Relaxed structures from a DFT study of these cases:
- a 2-atom Ru cluster on bare RuO2(110)
- a single Ru adatom on bare RuO2(110)
- a 3-atom Ru cluster on bare RuO2(110)
- a 4-atom Ru cluster on bare RuO2(110)
- a 5-atom Ru cluster on bare RuO2(110)
- a 6-atom Ru cluster on bare RuO2(110)

They can include metastable forms and reference structures, such as a clean host or a free molecule. Learned potentials proposed many of the starting structures, and made any amorphous part.

A slab (O72Ru39, net moment 3.8 μB), relaxed in PBEsol with the first 36 atoms held:
111
Lattice="11.253 0 0 -4.1649 10.4539 0 0 0 27.3" pbc="T T F"
O 0 0 2
O 8.684 1.742 2
O 6.114 3.484 2
O 3.544 5.227 2
O 0.975 6.969 2
O -1.595 8.711 2
O 2.367 0.725 3.229
Ru 4.342 0.871 3.229
Ru 9.968 0.871 3.229
O 6.316 1.017 3.229
O -0.202 2.467 3.229
Ru 1.772 2.613 3.229
Ru 7.399 2.613 3.229
O 3.747 2.759 3.229
O 8.481 4.21 3.229
Ru -0.797 4.356 3.229
Ru 4.829 4.356 3.229
O 1.177 4.502 3.229
O 5.912 5.952 3.229
Ru 2.259 6.098 3.229
Ru 7.886 6.098 3.229
O -1.393 6.244 3.229
O 3.342 7.694 3.229
Ru -0.31 7.84 3.229
Ru 5.316 7.84 3.229
O 7.291 7.986 3.229
O 0.772 9.437 3.229
Ru -2.88 9.582 3.229
Ru 2.747 9.582 3.229
O 4.721 9.728 3.229
O 0 0 4.457
O 8.684 1.742 4.457
O 6.114 3.484 4.457
O 3.544 5.227 4.457
O 0.975 6.969 4.457
O -1.595 8.711 4.457
O 4.321 0.882 5.1
O 1.763 2.611 5.111
O -0.795 4.346 5.112
O 7.9 6.085 5.105
O 5.327 7.841 5.103
O 2.744 9.585 5.101
Ru 5.617 0.013 6.293
Ru 3.044 1.744 6.315
Ru 0.488 3.484 6.332
Ru -2.076 5.215 6.316
Ru 6.612 6.973 6.306
Ru 4.038 8.706 6.293
Ru 11.25 0.001 6.397
O 1.965 0.132 6.388
O 6.712 1.607 6.382
Ru 8.682 1.74 6.411
O -0.602 1.878 6.391
O 4.144 3.343 6.364
Ru 6.11 3.487 6.411
O 8.079 3.619 6.388
O 1.576 5.088 6.373
Ru 3.549 5.224 6.388
O 5.515 5.367 6.372
O -0.997 6.828 6.36
Ru 0.973 6.97 6.382
O 2.947 7.104 6.366
O 7.692 8.575 6.377
Ru -1.591 8.708 6.408
O 0.377 8.85 6.365
O 5.119 10.314 6.373
O 4.326 0.874 7.523
O 7.896 6.091 7.521
O 5.338 7.819 7.513
O 2.724 9.595 7.478
O 1.765 2.616 7.558
O -0.79 4.349 7.56
O 3.553 5.175 8.31
O 0.922 6.946 8.301
O -4.152 10.453 8.348
O 8.678 1.766 8.358
O 6.079 3.484 8.357
O -1.578 8.685 8.35
O 3.316 7.688 9.237
O 4.698 9.701 9.337
Ru 4.272 0.904 9.392
Ru 1.766 2.593 9.427
Ru -0.81 4.332 9.433
Ru 7.918 6.051 9.385
Ru 2.636 9.597 9.384
O 6.223 1.013 9.55
Ru 2.199 6.014 9.521
Ru 5.353 7.814 9.473
O 0.737 9.49 9.546
O 2.336 0.726 9.598
Ru 9.999 0.89 9.561
O -0.183 2.473 9.618
Ru 7.355 2.611 9.632
O 3.701 2.78 9.632
O 8.495 4.193 9.578
Ru 4.821 4.404 9.643
O 1.145 4.453 9.596
O 5.971 5.957 9.564
O -1.373 6.196 9.616
Ru -0.27 7.827 9.631
O 7.318 7.908 9.561
Ru -2.868 9.533 9.618
O 6.1 3.512 10.702
O -1.573 8.687 10.695
O 3.616 5.476 10.81
O 1.2 7.129 10.8
O 6.949 10.159 10.849
O 8.629 1.761 10.957
Ru 3.401 7.667 11.124
Ru 4.154 10.311 11.131
Ru 5.775 8.813 11.713

A slab (O72Ru39, net moment 2.4 μB), relaxed in PBEsol with the first 36 atoms held:
111
Lattice="11.253 0 0 -4.1649 10.4539 0 0 0 27.3" pbc="T T F"
O 0 0 2
O 8.684 1.742 2
O 6.114 3.484 2
O 3.544 5.227 2
O 0.975 6.969 2
O -1.595 8.711 2
O 2.367 0.725 3.229
Ru 4.342 0.871 3.229
Ru 9.968 0.871 3.229
O 6.316 1.017 3.229
O -0.202 2.467 3.229
Ru 1.772 2.613 3.229
Ru 7.399 2.613 3.229
O 3.747 2.759 3.229
O 8.481 4.21 3.229
Ru -0.797 4.356 3.229
Ru 4.829 4.356 3.229
O 1.177 4.502 3.229
O 5.912 5.952 3.229
Ru 2.259 6.098 3.229
Ru 7.886 6.098 3.229
O -1.393 6.244 3.229
O 3.342 7.694 3.229
Ru -0.31 7.84 3.229
Ru 5.316 7.84 3.229
O 7.291 7.986 3.229
O 0.772 9.437 3.229
Ru -2.88 9.582 3.229
Ru 2.747 9.582 3.229
O 4.721 9.728 3.229
O 0 0 4.457
O 8.684 1.742 4.457
O 6.114 3.484 4.457
O 3.544 5.227 4.457
O 0.975 6.969 4.457
O -1.595 8.711 4.457
O 4.338 0.875 5.107
O 1.772 2.614 5.109
O -0.794 4.352 5.107
O 7.889 6.091 5.108
O 5.316 7.84 5.11
O 2.744 9.589 5.108
Ru 5.625 0.006 6.311
Ru 3.053 1.742 6.317
Ru 0.491 3.485 6.317
Ru -2.08 5.22 6.311
Ru 6.597 6.969 6.314
Ru 4.035 8.711 6.314
O 1.967 0.136 6.374
O 6.719 1.608 6.377
Ru 8.691 1.742 6.395
O -0.594 1.878 6.373
O 4.139 3.349 6.373
Ru 6.107 3.484 6.395
O 8.079 3.619 6.378
O 1.578 5.091 6.375
Ru 3.546 5.23 6.398
O 5.512 5.366 6.372
O -0.992 6.831 6.373
Ru 0.978 6.97 6.396
O 2.947 7.109 6.372
O 7.685 8.571 6.372
Ru -1.598 8.711 6.396
O 0.372 8.85 6.373
O 5.12 10.315 6.372
Ru 7.087 10.45 6.398
O 4.337 0.88 7.535
O 1.772 2.613 7.543
O -0.792 4.346 7.535
O 7.889 6.085 7.518
O 5.316 7.84 7.539
O 2.744 9.596 7.518
O 8.695 1.766 8.332
O 6.103 3.461 8.332
O 3.554 5.239 8.33
O 0.971 6.977 8.32
O -1.591 8.703 8.32
O 7.078 10.442 8.33
Ru 4.308 0.878 9.403
Ru 1.772 2.613 9.406
Ru -0.763 4.348 9.403
Ru 7.954 6.095 9.385
Ru 2.678 9.586 9.385
O -1.359 6.203 9.521
O 3.306 7.746 9.518
Ru 5.316 7.84 9.51
O 7.327 7.934 9.518
O 0.738 9.477 9.521
O 2.353 0.746 9.563
Ru 9.992 0.904 9.593
O 6.269 0.997 9.562
O -0.163 2.493 9.592
Ru 7.399 2.613 9.609
O 3.708 2.733 9.592
O 8.528 4.23 9.562
Ru 4.806 4.323 9.593
O 1.191 4.481 9.563
O 6.009 5.933 9.592
Ru 2.259 6.111 9.603
Ru -0.31 7.84 9.594
Ru -2.879 9.569 9.603
O 4.624 9.748 9.592
O 8.672 1.756 10.695
O 6.126 3.47 10.696
O 0.968 6.977 10.672
O -1.589 8.704 10.672
O 3.493 5.265 10.968
O -4.113 10.416 10.968
Ru 5.077 6.261 11.357
Ru 5.556 9.42 11.357
Ru 5.317 7.84 12.874

A slab (O72Ru39, net moment 3.5 μB), relaxed in PBEsol with the first 36 atoms held:
111
Lattice="11.253 0 0 -4.1649 10.4539 0 0 0 27.3" pbc="T T F"
O 0 0 2
O 8.684 1.742 2
O 6.114 3.484 2
O 3.544 5.227 2
O 0.975 6.969 2
O -1.595 8.711 2
O 2.367 0.725 3.229
Ru 4.342 0.871 3.229
Ru 9.968 0.871 3.229
O 6.316 1.017 3.229
O -0.202 2.467 3.229
Ru 1.772 2.613 3.229
Ru 7.399 2.613 3.229
O 3.747 2.759 3.229
O 8.481 4.21 3.229
Ru -0.797 4.356 3.229
Ru 4.829 4.356 3.229
O 1.177 4.502 3.229
O 5.912 5.952 3.229
Ru 2.259 6.098 3.229
Ru 7.886 6.098 3.229
O -1.393 6.244 3.229
O 3.342 7.694 3.229
Ru -0.31 7.84 3.229
Ru 5.316 7.84 3.229
O 7.291 7.986 3.229
O 0.772 9.437 3.229
Ru -2.88 9.582 3.229
Ru 2.747 9.582 3.229
O 4.721 9.728 3.229
O 0 0 4.457
O 8.684 1.742 4.457
O 6.114 3.484 4.457
O 3.544 5.227 4.457
O 0.975 6.969 4.457
O -1.595 8.711 4.457
O 4.322 0.875 5.098
O 1.761 2.617 5.106
O -0.796 4.351 5.107
O 7.895 6.089 5.103
O 5.315 7.824 5.108
O 2.741 9.566 5.103
Ru 3.043 1.746 6.303
Ru 0.481 3.48 6.322
Ru -2.08 5.22 6.308
Ru 6.601 6.957 6.308
Ru 4.027 8.703 6.304
Ru 1.451 10.438 6.295
O 1.958 0.131 6.377
O 6.706 1.59 6.358
Ru 8.672 1.734 6.39
O -0.612 1.877 6.377
O 4.147 3.34 6.383
Ru 6.116 3.468 6.414
O 8.08 3.616 6.374
O 1.576 5.08 6.378
Ru 3.545 5.218 6.416
O 5.513 5.352 6.399
O -0.994 6.825 6.37
Ru 0.976 6.957 6.4
O 2.944 7.099 6.386
O 7.68 8.572 6.368
Ru -1.602 8.704 6.401
O 0.37 8.837 6.38
O 5.11 10.31 6.359
Ru 7.076 10.452 6.399
O 4.328 0.873 7.486
O 1.757 2.614 7.546
O -0.798 4.354 7.542
O 7.903 6.094 7.525
O 5.347 7.855 7.512
O 2.734 9.599 7.523
O -0.001 0.007 8.323
O 8.656 1.709 8.31
O 0.945 6.933 8.347
O -1.643 8.688 8.324
O 6.145 3.439 8.361
O 3.536 5.171 8.358
Ru 4.283 0.886 9.337
O 3.332 7.709 9.327
Ru 1.741 2.61 9.425
Ru -0.82 4.348 9.405
Ru 7.927 6.021 9.395
Ru 5.408 7.798 9.427
O 2.345 0.75 9.513
O 5.994 5.901 9.505
O 0.687 9.476 9.453
Ru 2.644 9.578 9.464
Ru 9.963 0.912 9.578
O 6.214 0.989 9.552
O -0.211 2.503 9.562
O 3.697 2.742 9.571
O 8.512 4.144 9.624
Ru 4.863 4.31 9.622
O 1.131 4.47 9.611
Ru 2.205 6.043 9.55
O -1.389 6.219 9.618
Ru -0.357 7.859 9.601
O 7.299 7.906 9.611
Ru -2.897 9.575 9.606
O 4.714 9.695 9.581
Ru 7.402 2.516 9.657
O 11.236 0.012 10.662
O 6.124 3.42 10.697
O -1.612 8.747 10.72
O 1.089 7.222 10.834
O 8.526 1.404 10.989
O 3.556 5.137 10.964
Ru 3.891 7.01 11.075
Ru 4.055 9.955 11.429
Ru 2.246 8.547 11.737

A slab (O72Ru39, net moment 3 μB), relaxed in PBEsol with the first 36 atoms held:
111
Lattice="11.253 0 0 -4.1649 10.4539 0 0 0 27.3" pbc="T T F"
O 0 0 2
O 8.684 1.742 2
O 6.114 3.484 2
O 3.544 5.227 2
O 0.975 6.969 2
O -1.595 8.711 2
O 2.367 0.725 3.229
Ru 4.342 0.871 3.229
Ru 9.968 0.871 3.229
O 6.316 1.017 3.229
O -0.202 2.467 3.229
Ru 1.772 2.613 3.229
Ru 7.399 2.613 3.229
O 3.747 2.759 3.229
O 8.481 4.21 3.229
Ru -0.797 4.356 3.229
Ru 4.829 4.356 3.229
O 1.177 4.502 3.229
O 5.912 5.952 3.229
Ru 2.259 6.098 3.229
Ru 7.886 6.098 3.229
O -1.393 6.244 3.229
O 3.342 7.694 3.229
Ru -0.31 7.84 3.229
Ru 5.316 7.84 3.229
O 7.291 7.986 3.229
O 0.772 9.437 3.229
Ru -2.88 9.582 3.229
Ru 2.747 9.582 3.229
O 4.721 9.728 3.229
O 0 0 4.457
O 8.684 1.742 4.457
O 6.114 3.484 4.457
O 3.544 5.227 4.457
O 0.975 6.969 4.457
O -1.595 8.711 4.457
O 4.339 0.875 5.107
O 1.772 2.613 5.108
O -0.794 4.352 5.107
O 7.89 6.091 5.107
O 5.316 7.84 5.108
O 2.743 9.59 5.107
Ru 5.625 0.007 6.31
Ru 3.053 1.741 6.315
Ru 0.492 3.485 6.315
Ru -2.08 5.22 6.31
Ru 6.598 6.969 6.311
Ru 4.035 8.712 6.311
O 1.967 0.135 6.375
O 6.719 1.609 6.379
Ru 8.691 1.742 6.399
O -0.595 1.878 6.373
O 4.139 3.348 6.373
Ru 6.106 3.485 6.399
O 8.078 3.617 6.379
O 1.577 5.091 6.375
Ru 3.546 5.23 6.399
O 5.512 5.366 6.37
O -0.991 6.831 6.374
Ru 0.978 6.97 6.4
O 2.947 7.109 6.371
O 7.686 8.571 6.37
Ru -1.598 8.711 6.399
O 0.371 8.849 6.374
O 5.12 10.314 6.371
Ru 7.087 10.45 6.399
O 4.337 0.88 7.533
O 1.772 2.613 7.541
O -0.793 4.346 7.533
O 7.889 6.085 7.516
O 5.316 7.84 7.535
O 2.744 9.596 7.516
O 8.695 1.765 8.333
O 6.102 3.462 8.333
O 3.555 5.24 8.326
O 0.972 6.98 8.323
O -1.592 8.7 8.323
O 7.078 10.44 8.326
Ru 4.307 0.878 9.403
Ru 1.772 2.613 9.404
Ru -0.763 4.348 9.403
Ru 7.954 6.096 9.384
Ru 2.679 9.585 9.384
O -1.358 6.203 9.521
O 3.306 7.748 9.519
Ru 5.316 7.84 9.506
O 7.327 7.933 9.519
O 0.738 9.478 9.521
O 2.352 0.746 9.559
Ru 9.997 0.902 9.596
O 6.269 0.995 9.559
O -0.161 2.494 9.589
Ru 7.399 2.613 9.607
O 3.705 2.732 9.59
O 8.528 4.232 9.559
Ru 4.801 4.324 9.596
O 1.192 4.481 9.559
O 6.008 5.934 9.598
Ru 2.265 6.107 9.605
Ru -0.31 7.84 9.595
Ru -2.886 9.574 9.605
O 4.625 9.747 9.598
O 8.677 1.763 10.689
O 6.121 3.464 10.689
O 0.97 6.974 10.665
O -1.59 8.707 10.665
O 3.485 5.253 10.983
O -4.106 10.427 10.983
Ru 5.061 6.264 11.352
Ru 5.571 9.416 11.352
Ru 5.317 7.84 12.875

A slab (O72Ru39, net moment 3.6 μB), relaxed in PBEsol with the first 36 atoms held:
111
Lattice="11.253 0 0 -4.1649 10.4539 0 0 0 27.3" pbc="T T F"
O 0 0 2
O 8.684 1.742 2
O 6.114 3.484 2
O 3.544 5.227 2
O 0.975 6.969 2
O -1.595 8.711 2
O 2.367 0.725 3.229
Ru 4.342 0.871 3.229
Ru 9.968 0.871 3.229
O 6.316 1.017 3.229
O -0.202 2.467 3.229
Ru 1.772 2.613 3.229
Ru 7.399 2.613 3.229
O 3.747 2.759 3.229
O 8.481 4.21 3.229
Ru -0.797 4.356 3.229
Ru 4.829 4.356 3.229
O 1.177 4.502 3.229
O 5.912 5.952 3.229
Ru 2.259 6.098 3.229
Ru 7.886 6.098 3.229
O -1.393 6.244 3.229
O 3.342 7.694 3.229
Ru -0.31 7.84 3.229
Ru 5.316 7.84 3.229
O 7.291 7.986 3.229
O 0.772 9.437 3.229
Ru -2.88 9.582 3.229
Ru 2.747 9.582 3.229
O 4.721 9.728 3.229
O 0 0 4.457
O 8.684 1.742 4.457
O 6.114 3.484 4.457
O 3.544 5.227 4.457
O 0.975 6.969 4.457
O -1.595 8.711 4.457
O 4.34 0.873 5.112
O 1.78 2.612 5.111
O -0.776 4.339 5.102
O 7.886 6.101 5.098
O 5.301 7.847 5.108
O 2.736 9.591 5.108
Ru 5.619 0.003 6.323
Ru 3.058 1.739 6.331
Ru 0.498 3.48 6.317
Ru -2.077 5.214 6.288
Ru 6.594 6.976 6.292
Ru 4.019 8.716 6.318
Ru 0 0.002 6.396
O 1.971 0.134 6.375
O 6.713 1.605 6.368
Ru 8.678 1.741 6.4
O -0.603 1.881 6.365
O 4.148 3.347 6.377
Ru 6.116 3.485 6.378
O 8.082 3.619 6.356
O 1.576 5.092 6.392
Ru 3.547 5.223 6.406
O 5.513 5.367 6.367
O -0.997 6.826 6.368
Ru 0.97 6.97 6.417
O 2.94 7.109 6.39
O 7.685 8.574 6.372
Ru -1.592 8.706 6.391
O 0.376 8.847 6.372
O 5.122 10.312 6.376
O -0.79 4.344 7.52
O 7.896 6.068 7.473
O 5.295 7.858 7.524
O 2.742 9.6 7.546
O 4.334 0.877 7.558
O 1.787 2.608 7.558
O 0.011 0.067 8.32
O 8.707 1.72 8.325
O 6.113 3.465 8.311
O 3.528 5.237 8.342
O -1.562 8.72 8.311
O 0.965 7.005 8.366
O 7.321 8.002 9.298
Ru 4.348 0.864 9.43
Ru 1.82 2.635 9.438
Ru -0.706 4.353 9.395
O 5.904 6.011 9.403
Ru 7.938 6.081 9.383
Ru 2.717 9.614 9.422
O 8.555 4.185 9.54
Ru 4.859 4.303 9.532
O -1.372 6.183 9.526
Ru 5.298 7.893 9.463
O 2.402 0.768 9.604
Ru 9.977 0.889 9.618
O 6.283 1.03 9.633
O -0.131 2.497 9.6
Ru 7.351 2.606 9.588
O 3.78 2.733 9.6
O 1.236 4.501 9.576
Ru 2.283 6.17 9.617
Ru -0.375 7.83 9.649
O 3.352 7.785 9.576
O 0.744 9.458 9.64
Ru -2.822 9.656 9.555
O 4.681 9.741 9.592
O 8.695 1.768 10.699
O 0.954 6.977 10.686
O 7.054 10.39 10.695
O 3.74 5.482 10.831
O -1.905 8.46 10.89
Ru 7.481 4.441 11.232
Ru 7.375 7.706 11.173
Ru 5.58 5.983 11.37
O 6.518 5.042 12.72

A slab (O72Ru39, net moment 7.6 μB), relaxed in r2SCAN+rVV10 with the first 36 atoms held:
111
Lattice="11.253 0 0 -4.1649 10.4539 0 0 0 27.3" pbc="T T F"
O 0 0 2
O 8.684 1.742 2
O 6.114 3.484 2
O 3.544 5.227 2
O 0.975 6.969 2
O -1.595 8.711 2
O 2.367 0.725 3.229
Ru 4.342 0.871 3.229
Ru 9.968 0.871 3.229
O 6.316 1.017 3.229
O -0.202 2.467 3.229
Ru 1.772 2.613 3.229
Ru 7.399 2.613 3.229
O 3.747 2.759 3.229
O 8.481 4.21 3.229
Ru -0.797 4.356 3.229
Ru 4.829 4.356 3.229
O 1.177 4.502 3.229
O 5.912 5.952 3.229
Ru 2.259 6.098 3.229
Ru 7.886 6.098 3.229
O -1.393 6.244 3.229
O 3.342 7.694 3.229
Ru -0.31 7.84 3.229
Ru 5.316 7.84 3.229
O 7.291 7.986 3.229
O 0.772 9.437 3.229
Ru -2.88 9.582 3.229
Ru 2.747 9.582 3.229
O 4.721 9.728 3.229
O 0 0 4.457
O 8.684 1.742 4.457
O 6.114 3.484 4.457
O 3.544 5.227 4.457
O 0.975 6.969 4.457
O -1.595 8.711 4.457
O 4.328 0.871 5.095
O 1.764 2.616 5.099
O -0.8 4.351 5.101
O 7.888 6.088 5.1
O 5.313 7.828 5.105
O 2.743 9.568 5.102
Ru 3.046 1.745 6.315
Ru 0.483 3.481 6.336
Ru -2.081 5.223 6.321
Ru 6.592 6.957 6.326
Ru 4.026 8.705 6.33
Ru 1.462 10.44 6.315
O 1.97 0.143 6.372
O 6.708 1.585 6.368
Ru 8.679 1.734 6.418
O -0.598 1.883 6.388
O 4.14 3.331 6.383
Ru 6.114 3.47 6.425
O 8.087 3.626 6.385
O 1.567 5.073 6.385
Ru 3.542 5.219 6.433
O 5.516 5.361 6.406
O -1.003 6.819 6.375
Ru 0.974 6.961 6.415
O 2.948 7.11 6.398
O 7.675 8.557 6.364
Ru -1.603 8.705 6.415
O 0.375 8.85 6.391
O 5.109 10.301 6.369
Ru 7.083 10.446 6.407
O 4.335 0.875 7.529
O 1.762 2.617 7.583
O -0.796 4.355 7.576
O 7.9 6.098 7.567
O 5.345 7.858 7.556
O 2.74 9.608 7.559
O 8.67 1.72 8.341
O -1.648 8.688 8.34
O -4.158 10.439 8.331
O 6.135 3.438 8.38
O 3.526 5.174 8.364
O 0.932 6.927 8.363
Ru 4.29 0.888 9.374
Ru 1.759 2.608 9.443
Ru -0.821 4.347 9.428
Ru 7.919 6.027 9.424
O 3.326 7.695 9.363
O 5.986 5.892 9.545
Ru 5.401 7.797 9.474
O 0.694 9.479 9.505
Ru 2.658 9.57 9.507
O 2.352 0.742 9.633
Ru 10.015 0.892 9.591
O 6.221 0.99 9.595
O -0.203 2.493 9.617
O 3.718 2.749 9.643
Ru 4.861 4.319 9.65
Ru 2.201 6.035 9.575
Ru -0.361 7.856 9.612
O 4.719 9.694 9.606
Ru 7.381 2.537 9.679
O 8.501 4.152 9.708
O 1.132 4.471 9.657
O -1.386 6.218 9.704
O 7.296 7.903 9.669
Ru -2.892 9.571 9.702
O 6.124 3.42 10.775
O -1.627 8.75 10.813
O -4.159 10.441 10.806
O 8.573 1.442 10.925
O 1.062 7.191 10.855
O 3.552 5.156 10.993
Ru 3.883 7.038 11.128
Ru 4.117 9.988 11.442
Ru 2.216 8.538 11.788

A slab (O72Ru39, net moment 4.5 μB), relaxed in RPBE with the first 36 atoms held:
111
Lattice="11.253 0 0 -4.1649 10.4539 0 0 0 27.3" pbc="T T F"
O 0 0 2
O 8.684 1.742 2
O 6.114 3.484 2
O 3.544 5.227 2
O 0.975 6.969 2
O -1.595 8.711 2
O 2.367 0.725 3.229
Ru 4.342 0.871 3.229
Ru 9.968 0.871 3.229
O 6.316 1.017 3.229
O -0.202 2.467 3.229
Ru 1.772 2.613 3.229
Ru 7.399 2.613 3.229
O 3.747 2.759 3.229
O 8.481 4.21 3.229
Ru -0.797 4.356 3.229
Ru 4.829 4.356 3.229
O 1.177 4.502 3.229
O 5.912 5.952 3.229
Ru 2.259 6.098 3.229
Ru 7.886 6.098 3.229
O -1.393 6.244 3.229
O 3.342 7.694 3.229
Ru -0.31 7.84 3.229
Ru 5.316 7.84 3.229
O 7.291 7.986 3.229
O 0.772 9.437 3.229
Ru -2.88 9.582 3.229
Ru 2.747 9.582 3.229
O 4.721 9.728 3.229
O 0 0 4.457
O 8.684 1.742 4.457
O 6.114 3.484 4.457
O 3.544 5.227 4.457
O 0.975 6.969 4.457
O -1.595 8.711 4.457
O 4.325 0.87 5.135
O 1.761 2.62 5.143
O -0.799 4.349 5.145
O 7.89 6.088 5.141
O 5.309 7.82 5.149
O 2.744 9.564 5.142
O 1.958 0.139 6.434
O 6.707 1.588 6.426
Ru 3.043 1.747 6.372
O 4.143 3.338 6.445
Ru 0.479 3.481 6.402
O 8.083 3.618 6.449
Ru -2.081 5.222 6.381
O -0.996 6.821 6.43
Ru 6.595 6.957 6.391
O 7.674 8.566 6.425
Ru 4.026 8.702 6.393
O 5.111 10.305 6.423
Ru 1.46 10.437 6.375
Ru 8.674 1.731 6.463
O -0.608 1.877 6.455
Ru 6.115 3.468 6.496
O 1.57 5.081 6.454
Ru 3.542 5.217 6.494
O 5.513 5.355 6.48
Ru 0.974 6.96 6.485
O 2.944 7.102 6.47
Ru -1.606 8.705 6.458
O 0.374 8.842 6.452
Ru 7.076 10.45 6.48
O 4.332 0.882 7.597
O 7.903 6.093 7.647
O 5.351 7.864 7.65
O 1.757 2.619 7.668
O -0.797 4.361 7.668
O 2.74 9.602 7.66
O 8.658 1.687 8.433
O -1.653 8.679 8.406
O 7.072 10.438 8.448
O 6.134 3.428 8.488
O 3.521 5.172 8.478
O 0.934 6.922 8.494
Ru 4.278 0.887 9.47
Ru 7.93 6 9.543
O 3.334 7.695 9.532
Ru 1.733 2.603 9.577
Ru -0.837 4.355 9.56
Ru 5.403 7.784 9.608
O 0.673 9.475 9.598
Ru 2.64 9.569 9.647
O 2.347 0.734 9.672
Ru 9.965 0.894 9.743
O 6.209 0.983 9.727
O -0.22 2.501 9.709
O 5.988 5.887 9.655
Ru 2.197 6.041 9.724
Ru 7.399 2.5 9.837
O 3.689 2.745 9.763
O 8.504 4.118 9.82
Ru 4.86 4.305 9.801
O 1.119 4.466 9.801
Ru -0.413 7.899 9.798
O 7.305 7.885 9.81
Ru -2.854 9.534 9.799
O 4.706 9.687 9.819
O -1.397 6.234 9.851
O 0.013 0.008 10.839
O 6.128 3.418 10.914
O 1.045 7.21 11.045
O -1.599 8.787 11.066
O 8.54 1.421 11.228
O 3.578 5.118 11.241
Ru 3.882 7 11.32
Ru 4.023 9.957 11.702
Ru 2.184 8.557 11.978

A slab (O72Ru39, net moment 7.6 μB), relaxed in r2SCAN+rVV10 with the first 36 atoms held:
111
Lattice="11.253 0 0 -4.1649 10.4539 0 0 0 27.3" pbc="T T F"
O 0 0 2
O 8.684 1.742 2
O 6.114 3.484 2
O 3.544 5.227 2
O 0.975 6.969 2
O -1.595 8.711 2
O 2.367 0.725 3.229
Ru 4.342 0.871 3.229
Ru 9.968 0.871 3.229
O 6.316 1.017 3.229
O -0.202 2.467 3.229
Ru 1.772 2.613 3.229
Ru 7.399 2.613 3.229
O 3.747 2.759 3.229
O 8.481 4.21 3.229
Ru -0.797 4.356 3.229
Ru 4.829 4.356 3.229
O 1.177 4.502 3.229
O 5.912 5.952 3.229
Ru 2.259 6.098 3.229
Ru 7.886 6.098 3.229
O -1.393 6.244 3.229
O 3.342 7.694 3.229
Ru -0.31 7.84 3.229
Ru 5.316 7.84 3.229
O 7.291 7.986 3.229
O 0.772 9.437 3.229
Ru -2.88 9.582 3.229
Ru 2.747 9.582 3.229
O 4.721 9.728 3.229
O 0 0 4.457
O 8.684 1.742 4.457
O 6.114 3.484 4.457
O 3.544 5.227 4.457
O 0.975 6.969 4.457
O -1.595 8.711 4.457
O 4.338 0.874 5.1
O 1.772 2.613 5.102
O -0.793 4.353 5.1
O 7.886 6.091 5.1
O 5.316 7.84 5.104
O 2.747 9.589 5.1
Ru 5.625 0.002 6.319
Ru 3.056 1.744 6.328
Ru 0.488 3.482 6.328
Ru -2.08 5.224 6.319
Ru 6.594 6.973 6.328
Ru 4.039 8.708 6.328
O 1.974 0.147 6.386
O 6.71 1.596 6.375
Ru 8.685 1.744 6.417
O -0.592 1.887 6.387
O 4.137 3.34 6.387
Ru 6.112 3.482 6.417
O 8.087 3.63 6.375
O 1.571 5.08 6.386
Ru 3.545 5.229 6.43
O 5.518 5.373 6.387
O -0.999 6.823 6.377
Ru 0.975 6.968 6.408
O 2.952 7.116 6.382
O 7.681 8.565 6.382
Ru -1.595 8.712 6.408
O 0.379 8.857 6.377
O 5.115 10.308 6.387
Ru 7.087 10.452 6.43
O 4.342 0.879 7.566
O 1.772 2.613 7.574
O -0.797 4.347 7.566
O 7.883 6.081 7.552
O 5.316 7.84 7.563
O 2.75 9.599 7.552
O 8.675 1.78 8.347
O 6.123 3.447 8.347
O 0.971 6.972 8.337
O -1.592 8.708 8.337
O 3.557 5.237 8.364
O 7.076 10.443 8.364
Ru 4.317 0.878 9.42
Ru 1.772 2.613 9.43
Ru -0.772 4.348 9.42
Ru 7.961 6.096 9.408
Ru 2.672 9.585 9.409
O 3.291 7.747 9.545
Ru 5.316 7.84 9.531
O 7.342 7.934 9.545
O 2.363 0.742 9.628
Ru 9.969 0.923 9.605
O -0.178 2.486 9.619
O 3.722 2.74 9.619
Ru 4.829 4.304 9.605
O 1.181 4.485 9.628
O 6.001 5.927 9.627
Ru 2.229 6.126 9.626
O -1.36 6.214 9.578
O 0.739 9.466 9.578
Ru -2.849 9.554 9.626
O 4.632 9.754 9.627
O 6.271 1 9.665
Ru 7.399 2.613 9.714
O 8.526 4.226 9.665
Ru -0.31 7.84 9.661
O 8.651 1.77 10.821
O 6.147 3.457 10.821
O 0.954 6.983 10.774
O -1.574 8.697 10.774
O 3.481 5.256 10.95
O -4.101 10.424 10.95
Ru 5.041 6.267 11.373
Ru 5.592 9.413 11.373
Ru 5.316 7.84 12.918
